Relaxed structures from a DFT study of interstitial Cl at the 30° Shockley partial in Ge (Fd-3m)

They can include metastable forms and reference structures, such as a clean host or a free molecule. Learned potentials proposed many of the starting structures, and made any amorphous part.

The defect in the perfect supercell (ClGe576, charge +1), relaxed in r2SCAN:
577
Lattice="20.8635 -19.6703 0 20.8635 19.6703 0 0 0 16.0607" pbc="T T T"
Ge 20.867 -19.662 0.004
Ge 20.866 -17.2 0.003
Ge 23.184 -16.389 0.003
Ge 16.23 -13.903 0.004
Ge 23.182 -13.93 0.002
Ge 18.552 -13.095 0.002
Ge 25.5 -13.117 0.003
Ge 25.499 -10.657 0.002
Ge 11.587 -10.639 0.002
Ge 18.549 -10.641 0.002
Ge 13.907 -9.825 0.002
Ge 20.869 -9.829 0.001
Ge 27.819 -9.844 0.003
Ge 13.907 -7.37 0.001
Ge 20.867 -7.374 0.001
Ge 27.814 -7.38 0.003
Ge 9.265 -6.554 0.001
Ge 16.227 -6.556 0.001
Ge 23.185 -6.554 0.002
Ge 30.136 -6.561 0.024
Ge 9.266 -4.098 0.001
Ge 16.227 -4.101 0.001
Ge 23.182 -4.096 0.003
Ge 4.626 -3.279 0
Ge 11.586 -3.284 0.001
Ge 18.547 -3.286 0.002
Ge 25.498 -3.272 0.006
Ge 4.628 -0.823 0.001
Ge 11.587 -0.829 0.001
Ge 18.549 -0.831 0.001
Ge 25.499 -0.814 0.002
Ge 39.41 -0.8 0.003
Ge 32.436 -0.714 0.036
Ge 6.947 -0.009 0.001
Ge 13.907 -0.017 0.001
Ge 20.864 -0.004 0.001
Ge 27.814 0.014 0.005
Ge 34.778 0.072 0.021
Ge 6.946 2.446 0.002
Ge 13.909 2.438 0.002
Ge 20.865 2.454 0.001
Ge 27.815 2.473 0.003
Ge 34.771 2.52 0.013
Ge 16.233 3.242 0.004
Ge 9.266 3.254 0.002
Ge 23.18 3.279 0.001
Ge 30.127 3.309 0.007
Ge 37.1 3.314 0.005
Ge 9.262 5.707 0.004
Ge 16.238 5.693 0.009
Ge 23.18 5.737 0
Ge 30.13 5.763 0.003
Ge 11.584 6.508 0.003
Ge 18.545 6.541 0.002
Ge 25.495 6.562 0.001
Ge 32.45 6.577 0.003
Ge 11.582 8.96 0.013
Ge 18.544 9.001 0.002
Ge 25.494 9.02 0
Ge 20.858 9.832 -0.001
Ge 27.811 9.843 0.001
Ge 20.852 12.291 -0.001
Ge 27.809 12.299 0.001
Ge 23.17 13.114 0
Ge 23.171 15.572 0.001
Ge 32.395 -3.176 0.12
Ge 13.938 9.67 0.057
Ge 13.937 12.103 0.102
Ge 19.707 -16.381 2.01
Ge 19.705 -13.924 2.009
Ge 26.656 -13.94 2.01
Ge 15.068 -13.093 2.012
Ge 22.024 -13.11 2.01
Ge 22.024 -10.653 2.009
Ge 28.972 -10.669 2.011
Ge 15.068 -10.639 2.01
Ge 10.426 -9.824 2.009
Ge 17.388 -9.827 2.01
Ge 24.342 -9.836 2.01
Ge 10.426 -7.369 2.009
Ge 17.387 -7.372 2.009
Ge 24.34 -7.377 2.009
Ge 31.285 -7.4 2.024
Ge 12.746 -6.555 2.009
Ge 19.708 -6.559 2.008
Ge 26.658 -6.557 2.013
Ge 33.595 -6.58 2.012
Ge 5.786 -4.096 2.008
Ge 12.747 -4.1 2.009
Ge 19.708 -4.105 2.008
Ge 26.657 -4.097 2.012
Ge 33.636 -4.106 2.029
Ge 8.105 -3.281 2.008
Ge 15.067 -3.286 2.009
Ge 22.024 -3.279 2.011
Ge 28.974 -3.274 2.017
Ge 35.936 -3.253 2.021
Ge 1.157 -0.816 2.011
Ge 8.107 -0.825 2.009
Ge 15.069 -0.831 2.009
Ge 22.025 -0.822 2.009
Ge 28.976 -0.809 2.01
Ge 35.932 -0.792 2.014
Ge 3.475 0 2.01
Ge 10.427 -0.013 2.009
Ge 17.389 -0.019 2.01
Ge 24.34 0.003 2.01
Ge 38.253 0.019 2.011
Ge 31.276 0.063 2.044
Ge 10.428 2.442 2.01
Ge 17.392 2.435 2.012
Ge 3.475 2.458 2.01
Ge 24.34 2.461 2.009
Ge 31.286 2.512 2.024
Ge 38.251 2.477 2.01
Ge 5.793 3.273 2.01
Ge 12.748 3.252 2.011
Ge 19.705 3.269 2.009
Ge 26.655 3.287 2.011
Ge 33.609 3.318 2.022
Ge 12.75 5.706 2.015
Ge 19.706 5.728 2.009
Ge 26.656 5.745 2.009
Ge 33.61 5.77 2.015
Ge 8.111 6.543 2.01
Ge 15.083 6.481 2.03
Ge 22.02 6.556 2.007
Ge 28.97 6.573 2.012
Ge 22.018 9.014 2.007
Ge 28.971 9.029 2.01
Ge 10.428 9.81 2.013
Ge 17.383 9.833 2.003
Ge 24.334 9.838 2.007
Ge 17.358 12.304 1.988
Ge 24.33 12.296 2.007
Ge 19.684 13.116 2
Ge 26.648 13.118 2.007
Ge 19.689 15.578 2.005
Ge 22.011 16.396 2.006
Ge 15.101 8.921 2.058
Ge 20.861 -19.665 4.017
Ge 20.862 -17.207 4.017
Ge 23.18 -16.391 4.017
Ge 16.226 -13.921 4.017
Ge 23.18 -13.933 4.017
Ge 18.545 -13.107 4.017
Ge 25.498 -13.117 4.017
Ge 25.498 -10.659 4.017
Ge 11.586 -10.637 4.018
Ge 18.546 -10.65 4.016
Ge 13.906 -9.825 4.018
Ge 20.865 -9.835 4.017
Ge 27.816 -9.842 4.018
Ge 13.906 -7.371 4.017
Ge 20.865 -7.378 4.016
Ge 27.813 -7.383 4.02
Ge 9.264 -6.551 4.015
Ge 16.227 -6.557 4.016
Ge 23.182 -6.557 4.018
Ge 30.129 -6.561 4.026
Ge 9.266 -4.096 4.016
Ge 16.228 -4.103 4.016
Ge 23.183 -4.1 4.018
Ge 30.136 -4.101 4.021
Ge 37.087 -4.094 4.026
Ge 4.626 -3.277 4.015
Ge 11.586 -3.283 4.016
Ge 18.549 -3.292 4.015
Ge 25.501 -3.277 4.021
Ge 32.453 -3.282 4.031
Ge 4.632 -0.82 4.017
Ge 11.588 -0.828 4.016
Ge 18.552 -0.839 4.013
Ge 25.5 -0.818 4.017
Ge 32.456 -0.813 4.018
Ge 39.406 -0.812 4.018
Ge 6.95 -0.004 4.016
Ge 13.908 -0.016 4.016
Ge 20.865 -0.006 4.016
Ge 27.816 0.006 4.019
Ge 34.769 0.017 4.022
Ge 13.911 2.439 4.018
Ge 6.952 2.453 4.017
Ge 20.866 2.452 4.015
Ge 27.815 2.467 4.018
Ge 34.77 2.477 4.019
Ge 16.235 3.241 4.024
Ge 9.271 3.267 4.016
Ge 23.18 3.279 4.015
Ge 30.126 3.307 4.03
Ge 37.089 3.292 4.018
Ge 9.271 5.725 4.017
Ge 16.241 5.692 4.033
Ge 23.18 5.738 4.014
Ge 30.129 5.762 4.023
Ge 11.591 6.538 4.017
Ge 18.545 6.55 4.014
Ge 25.495 6.563 4.015
Ge 32.448 6.579 4.021
Ge 11.592 8.997 4.02
Ge 18.544 9.014 4.013
Ge 25.494 9.021 4.014
Ge 13.909 9.815 4.015
Ge 20.86 9.836 4.014
Ge 27.808 9.849 4.013
Ge 13.909 12.282 4.022
Ge 20.847 12.296 4.011
Ge 27.808 12.304 4.014
Ge 16.22 13.116 4.012
Ge 23.167 13.117 4.012
Ge 23.17 15.575 4.015
Ge 18.54 16.399 4.018
Ge 19.703 -16.386 6.024
Ge 19.703 -13.928 6.024
Ge 26.657 -13.938 6.024
Ge 15.066 -13.102 6.024
Ge 22.022 -13.112 6.024
Ge 22.023 -10.655 6.024
Ge 28.976 -10.664 6.024
Ge 15.066 -10.646 6.024
Ge 10.424 -9.819 6.023
Ge 17.386 -9.831 6.024
Ge 24.34 -9.837 6.024
Ge 10.425 -7.366 6.023
Ge 17.387 -7.375 6.024
Ge 24.34 -7.379 6.025
Ge 31.294 -7.387 6.028
Ge 12.745 -6.554 6.023
Ge 19.706 -6.56 6.024
Ge 26.657 -6.558 6.027
Ge 33.611 -6.566 6.035
Ge 5.785 -4.095 6.023
Ge 12.746 -4.1 6.023
Ge 19.708 -4.105 6.024
Ge 26.661 -4.099 6.028
Ge 33.614 -4.101 6.045
Ge 8.105 -3.279 6.023
Ge 15.067 -3.287 6.023
Ge 22.024 -3.281 6.025
Ge 28.979 -3.276 6.03
Ge 35.927 -3.27 6.032
Ge 1.154 -0.817 6.024
Ge 8.11 -0.823 6.023
Ge 15.07 -0.833 6.022
Ge 22.024 -0.823 6.023
Ge 28.977 -0.816 6.026
Ge 35.93 -0.809 6.027
Ge 3.473 0.001 6.024
Ge 10.429 -0.009 6.023
Ge 17.394 -0.032 6.02
Ge 24.339 0.003 6.023
Ge 31.295 0.003 6.026
Ge 38.248 0.01 6.025
Ge 10.43 2.448 6.023
Ge 17.402 2.416 6.017
Ge 3.474 2.458 6.024
Ge 24.338 2.461 6.022
Ge 31.294 2.469 6.025
Ge 38.248 2.468 6.024
Ge 5.793 3.275 6.024
Ge 12.75 3.26 6.022
Ge 19.707 3.27 6.021
Ge 26.652 3.286 6.022
Ge 33.609 3.296 6.024
Ge 12.752 5.718 6.022
Ge 19.709 5.731 6.019
Ge 26.654 5.746 6.022
Ge 33.61 5.754 6.024
Ge 8.112 6.548 6.024
Ge 15.07 6.535 6.021
Ge 22.023 6.556 6.021
Ge 28.963 6.586 6.019
Ge 15.07 8.999 6.021
Ge 22.021 9.015 6.02
Ge 28.967 9.038 6.021
Ge 10.431 9.824 6.025
Ge 17.384 9.83 6.021
Ge 24.336 9.84 6.022
Ge 17.379 12.291 6.022
Ge 24.328 12.298 6.021
Ge 19.695 13.116 6.023
Ge 26.647 13.119 6.022
Ge 19.697 15.575 6.026
Ge 22.015 16.395 6.025
Ge 20.861 -19.665 8.031
Ge 20.862 -17.207 8.031
Ge 23.18 -16.391 8.031
Ge 16.226 -13.92 8.03
Ge 23.18 -13.933 8.031
Ge 18.546 -13.106 8.031
Ge 25.498 -13.117 8.03
Ge 25.499 -10.659 8.031
Ge 11.586 -10.635 8.028
Ge 18.546 -10.649 8.031
Ge 13.906 -9.824 8.029
Ge 20.865 -9.834 8.031
Ge 27.817 -9.842 8.031
Ge 13.906 -7.369 8.03
Ge 20.865 -7.377 8.032
Ge 27.816 -7.383 8.033
Ge 9.264 -6.552 8.031
Ge 16.227 -6.556 8.031
Ge 23.182 -6.556 8.032
Ge 30.131 -6.561 8.031
Ge 9.265 -4.098 8.031
Ge 16.228 -4.101 8.031
Ge 23.184 -4.099 8.032
Ge 30.139 -4.1 8.04
Ge 37.085 -4.096 8.039
Ge 4.627 -3.277 8.032
Ge 11.585 -3.284 8.03
Ge 18.549 -3.289 8.032
Ge 25.501 -3.275 8.032
Ge 4.632 -0.82 8.03
Ge 11.588 -0.83 8.029
Ge 18.551 -0.835 8.032
Ge 25.498 -0.816 8.03
Ge 32.457 -0.815 8.036
Ge 39.405 -0.813 8.032
Ge 6.95 -0.004 8.03
Ge 13.908 -0.018 8.029
Ge 20.865 -0.005 8.03
Ge 27.813 0.009 8.028
Ge 34.769 0.018 8.031
Ge 13.911 2.436 8.026
Ge 6.951 2.453 8.03
Ge 20.865 2.453 8.029
Ge 27.814 2.47 8.028
Ge 34.77 2.478 8.03
Ge 16.238 3.227 8.014
Ge 9.27 3.266 8.03
Ge 23.18 3.279 8.03
Ge 30.12 3.322 8.009
Ge 37.09 3.292 8.03
Ge 9.271 5.724 8.03
Ge 16.249 5.673 7.998
Ge 23.18 5.738 8.03
Ge 30.126 5.772 8.019
Ge 11.591 6.535 8.028
Ge 18.548 6.544 8.026
Ge 25.495 6.563 8.03
Ge 32.447 6.581 8.025
Ge 11.592 8.994 8.027
Ge 18.55 9.006 8.024
Ge 25.494 9.021 8.03
Ge 13.909 9.812 8.028
Ge 20.863 9.833 8.027
Ge 27.809 9.847 8.031
Ge 13.908 12.283 8.049
Ge 20.853 12.293 8.03
Ge 27.807 12.302 8.031
Ge 16.221 13.113 8.034
Ge 23.171 13.115 8.031
Ge 23.172 15.573 8.032
Ge 18.538 16.398 8.034
Ge 32.459 -3.288 8.066
Ge 19.707 -16.381 10.038
Ge 19.706 -13.923 10.038
Ge 26.655 -13.94 10.037
Ge 15.069 -13.09 10.034
Ge 22.024 -13.109 10.038
Ge 22.024 -10.652 10.039
Ge 28.973 -10.67 10.037
Ge 15.068 -10.637 10.036
Ge 10.426 -9.824 10.037
Ge 17.388 -9.825 10.037
Ge 24.342 -9.834 10.038
Ge 10.425 -7.369 10.038
Ge 17.387 -7.371 10.038
Ge 24.341 -7.376 10.04
Ge 31.292 -7.402 10.03
Ge 12.745 -6.555 10.038
Ge 19.707 -6.557 10.039
Ge 26.659 -6.554 10.038
Ge 5.786 -4.097 10.039
Ge 12.746 -4.1 10.038
Ge 19.708 -4.103 10.04
Ge 26.66 -4.094 10.042
Ge 8.105 -3.282 10.039
Ge 15.067 -3.286 10.038
Ge 22.024 -3.278 10.039
Ge 28.978 -3.268 10.041
Ge 35.933 -3.255 10.047
Ge 1.158 -0.817 10.037
Ge 8.107 -0.827 10.038
Ge 15.069 -0.831 10.037
Ge 22.024 -0.821 10.038
Ge 28.974 -0.802 10.037
Ge 35.931 -0.793 10.039
Ge 3.475 0 10.037
Ge 10.427 -0.016 10.037
Ge 17.389 -0.018 10.037
Ge 24.34 0.004 10.038
Ge 38.252 0.019 10.039
Ge 31.264 0.095 9.984
Ge 10.427 2.438 10.035
Ge 17.392 2.436 10.034
Ge 3.475 2.458 10.037
Ge 24.34 2.462 10.038
Ge 31.28 2.535 10.013
Ge 38.252 2.477 10.038
Ge 12.747 3.247 10.034
Ge 5.793 3.272 10.037
Ge 19.705 3.268 10.036
Ge 26.655 3.288 10.036
Ge 33.608 3.323 10.025
Ge 12.75 5.699 10.028
Ge 19.706 5.726 10.034
Ge 26.655 5.746 10.037
Ge 33.611 5.774 10.032
Ge 15.092 6.449 9.999
Ge 8.11 6.542 10.037
Ge 22.02 6.555 10.037
Ge 28.97 6.573 10.036
Ge 15.119 8.88 9.955
Ge 22.018 9.014 10.037
Ge 28.971 9.029 10.037
Ge 10.43 9.807 10.035
Ge 17.39 9.818 10.033
Ge 24.334 9.837 10.038
Ge 17.374 12.288 10.042
Ge 24.331 12.295 10.038
Ge 19.694 13.113 10.041
Ge 26.648 13.117 10.039
Ge 19.694 15.575 10.042
Ge 22.014 16.394 10.041
Ge 33.605 -6.593 10.077
Ge 33.628 -4.101 10.093
Ge 13.972 11.968 11.919
Ge 20.866 -17.2 12.045
Ge 23.185 -16.388 12.044
Ge 16.232 -13.899 12.043
Ge 23.183 -13.929 12.045
Ge 18.553 -13.093 12.045
Ge 25.501 -13.115 12.044
Ge 25.501 -10.654 12.046
Ge 11.587 -10.638 12.046
Ge 18.549 -10.639 12.045
Ge 13.907 -9.825 12.046
Ge 20.869 -9.828 12.046
Ge 27.821 -9.838 12.044
Ge 13.906 -7.37 12.046
Ge 20.867 -7.373 12.047
Ge 27.819 -7.371 12.047
Ge 9.265 -6.554 12.046
Ge 16.227 -6.556 12.046
Ge 23.185 -6.553 12.047
Ge 30.141 -6.547 12.022
Ge 9.266 -4.098 12.046
Ge 16.227 -4.101 12.046
Ge 23.183 -4.095 12.047
Ge 4.626 -3.281 12.047
Ge 11.586 -3.284 12.046
Ge 18.547 -3.286 12.046
Ge 25.499 -3.272 12.047
Ge 32.383 -3.079 11.975
Ge 4.627 -0.825 12.046
Ge 11.587 -0.829 12.046
Ge 18.549 -0.831 12.046
Ge 25.499 -0.813 12.046
Ge 39.413 -0.803 12.043
Ge 32.419 -0.649 11.991
Ge 0.005 0.008 12.043
Ge 6.946 -0.012 12.046
Ge 13.908 -0.017 12.045
Ge 20.864 -0.004 12.046
Ge 27.814 0.016 12.044
Ge 34.777 0.083 12.027
Ge 6.944 2.442 12.045
Ge 13.909 2.438 12.044
Ge 20.865 2.454 12.045
Ge 27.815 2.474 12.045
Ge 34.774 2.528 12.034
Ge 9.264 3.248 12.044
Ge 16.232 3.244 12.044
Ge 23.18 3.279 12.046
Ge 30.128 3.308 12.042
Ge 37.102 3.32 12.041
Ge 9.258 5.699 12.042
Ge 16.237 5.695 12.039
Ge 23.18 5.737 12.045
Ge 30.13 5.763 12.045
Ge 11.579 6.495 12.04
Ge 18.546 6.539 12.043
Ge 25.495 6.562 12.046
Ge 32.45 6.577 12.045
Ge 11.578 8.942 12.031
Ge 18.545 8.998 12.042
Ge 25.494 9.019 12.046
Ge 13.956 9.566 11.965
Ge 20.858 9.831 12.045
Ge 27.811 9.843 12.046
Ge 20.854 12.29 12.046
Ge 27.809 12.299 12.046
Ge 23.171 13.113 12.046
Ge 23.171 15.571 12.048
Ge 30.132 -4.074 12.065
Ge 37.063 -4.074 12.065
Ge 16.197 13.088 12.057
Ge 18.532 16.398 12.052
Cl 34.33 -5.326 13.615
Ge 33.589 -7.424 14.047
Ge 17.379 12.271 14.046
Ge 19.745 -16.333 14.054
Ge 26.641 -13.958 14.054
Ge 19.726 -13.888 14.054
Ge 15.07 -13.093 14.054
Ge 22.042 -13.09 14.054
Ge 28.937 -10.717 14.053
Ge 15.068 -10.639 14.054
Ge 22.034 -10.638 14.054
Ge 10.427 -9.825 14.054
Ge 17.389 -9.826 14.054
Ge 24.35 -9.826 14.054
Ge 31.17 -7.481 14.05
Ge 10.426 -7.369 14.054
Ge 17.387 -7.371 14.054
Ge 24.346 -7.37 14.055
Ge 12.746 -6.555 14.054
Ge 19.707 -6.556 14.054
Ge 26.663 -6.55 14.056
Ge 5.786 -4.099 14.054
Ge 12.747 -4.1 14.054
Ge 19.707 -4.101 14.054
Ge 26.652 -4.091 14.058
Ge 8.105 -3.283 14.054
Ge 15.067 -3.285 14.054
Ge 22.024 -3.278 14.055
Ge 28.962 -3.253 14.058
Ge 33.607 -3.231 14.086
Ge 36.07 -2.957 14.066
Ge 1.152 -0.82 14.054
Ge 8.107 -0.827 14.054
Ge 15.068 -0.83 14.054
Ge 22.024 -0.82 14.054
Ge 28.973 -0.794 14.055
Ge 36.024 -0.553 14.053
Ge 3.47 -0.005 14.054
Ge 10.427 -0.015 14.054
Ge 17.389 -0.018 14.054
Ge 24.34 0.004 14.054
Ge 31.28 0.057 14.056
Ge 38.346 0.132 14.052
Ge 10.426 2.44 14.054
Ge 17.392 2.435 14.054
Ge 3.467 2.451 14.054
Ge 24.34 2.462 14.054
Ge 31.289 2.508 14.058
Ge 38.296 2.563 14.053
Ge 12.747 3.248 14.054
Ge 5.785 3.259 14.054
Ge 19.705 3.269 14.054
Ge 26.656 3.288 14.054
Ge 33.612 3.314 14.054
Ge 12.749 5.702 14.054
Ge 19.705 5.727 14.053
Ge 26.655 5.746 14.054
Ge 33.612 5.767 14.054
Ge 8.095 6.505 14.053
Ge 15.079 6.488 14.058
Ge 22.02 6.554 14.053
Ge 28.97 6.574 14.054
Ge 15.087 8.933 14.059
Ge 22.018 9.012 14.053
Ge 28.971 9.029 14.054
Ge 10.392 9.728 14.053
Ge 17.384 9.809 14.052
Ge 24.334 9.836 14.053
Ge 24.331 12.294 14.054
Ge 19.692 13.112 14.053
Ge 26.649 13.115 14.054
Ge 19.692 15.573 14.054
Ge 22.012 16.392 14.055
Ge 16.189 13.118 16.023
Ge 30.118 -4.093 16.055
Ge 37.051 -4.062 16.052
Ge 18.526 16.401 16.055
